Relaxed structures: AlAs/AlAs0.8125Sb0.1875 on AlAs(001)

Each layer is strained to the substrate's lattice, and an alloy is one quasirandom cell.

Bulk AlAs0.8125Sb0.1875, strained in its (001) plane (AlAs0.8125Sb0.1875), relaxed in r2SCAN+rVV10:
{"group": "Pmm2", "cell": {"a": 8.012, "b": 8.012, "c": 11.695}, "sites": [["Al", "2e", 0.2357, 0, 0.8072], ["Al", "2e", 0.2472, 0, 0.3152], ["Al", "2f", 0.2357, 0.5, 0.3075], ["Al", "2f", 0.2377, 0.5, 0.8056], ["Al", "2g", 0, 0.2482, 0.0599], ["Al", "2g", 0, 0.2494, 0.5583], ["Al", "2h", 0.5, 0.2382, 0.5689], ["Al", "2h", 0.5, 0.2499, 0.0779], ["As", "1a", 0, 0, 0.4378], ["As", "1a", 0, 0, 0.9376], ["As", "1b", 0, 0.5, 0.4381], ["As", "1b", 0, 0.5, 0.9374], ["As", "1c", 0.5, 0, 0.4372], ["As", "4i", 0.2423, 0.2473, 0.19], ["As", "4i", 0.2438, 0.2482, 0.6849], ["Sb", "1c", 0.5, 0, 0.9372], ["Sb", "1d", 0.5, 0.5, 0.4371], ["Sb", "1d", 0.5, 0.5, 0.9374]]}

A superlattice of the two layers (48 Al, 44 As and 4 Sb atoms), relaxed in r2SCAN:
96
Lattice="8.0115 0 0 0 8.0115 0 0 0 34.537" pbc="T T T"
Al 0 0.007 0.697
Al 4.006 0.099 0.749
Al 4.006 3.906 0.749
Al 0 3.999 0.697
As 1.989 0.02 2.143
As 6.022 0.02 2.143
As 1.989 3.986 2.143
As 6.022 3.986 2.143
Al 2.007 6.009 3.544
Al 6.004 6.009 3.544
Al 1.983 2.003 3.583
Al 6.029 2.003 3.583
As 0 2.003 5.015
As 4.006 2.003 4.978
As 0 6.009 4.965
As 4.006 6.009 4.97
Al 0 4.017 6.407
Al 4.006 4.007 6.396
Al 0 8 6.407
Al 4.006 8.01 6.396
As 2.005 4.009 7.821
As 6.006 4.009 7.821
As 2.005 8.008 7.821
As 6.006 8.008 7.821
Al 2.003 2.003 9.238
Al 6.009 2.003 9.238
Al 2.004 6.009 9.242
Al 6.007 6.009 9.242
As 0 2.003 10.66
As 4.006 2.003 10.659
As 0 6.009 10.661
As 4.006 6.009 10.659
Al 0 -0.001 12.081
Al 0 4.007 12.081
Al 4.006 4.009 12.077
Al 4.006 8.009 12.077
As 2.006 4.01 13.499
As 6.006 4.01 13.499
As 2.006 8.007 13.499
As 6.006 8.007 13.499
Al 2.013 2.003 14.908
Al 5.998 2.003 14.908
Al 2.003 6.009 14.928
Al 6.009 6.009 14.928
As 0 2.003 16.302
As 4.006 2.003 16.343
As 0 6.009 16.353
As 4.006 6.009 16.352
Al 0 0.027 17.743
Al 0 3.978 17.743
Al 4.006 0.002 17.769
Al 4.006 4.003 17.769
As 1.991 0.026 19.176
As 6.021 0.026 19.176
As 1.991 3.98 19.176
As 6.021 3.98 19.176
Al 1.916 6.009 20.547
Al 6.096 6.009 20.547
Al 2.009 2.003 20.645
Al 6.002 2.003 20.645
As 0 6.009 22.049
As 0 2.003 22.051
As 4.006 2.003 22.101
Sb 4.006 6.009 22.094
Al 0 0.004 23.47
Al 0 4.002 23.47
Al 4.006 0.093 23.631
Al 4.006 3.912 23.631
As 1.944 0.014 24.97
As 6.067 0.014 24.97
As 1.944 3.991 24.97
As 6.067 3.991 24.97
Al 1.886 2.003 26.402
Al 6.125 2.003 26.402
Al 1.901 6.009 26.384
Al 6.11 6.009 26.384
As 0 2.003 27.928
Sb 4.006 2.003 27.927
As 0 6.009 27.927
Sb 4.006 6.009 27.928
Al 0 0.015 29.357
Al 0 3.991 29.357
Al 4.006 0 29.577
Al 4.006 4.006 29.577
As 1.934 0.02 30.885
As 6.077 0.02 30.885
As 1.934 3.985 30.885
As 6.077 3.985 30.885
Al 1.968 2.003 32.349
Al 6.043 2.003 32.349
Al 1.876 6.009 32.265
Al 6.136 6.009 32.265
As 4.006 2.003 33.749
As 0 2.003 33.81
As 0 6.009 33.818
Sb 4.006 6.009 33.755
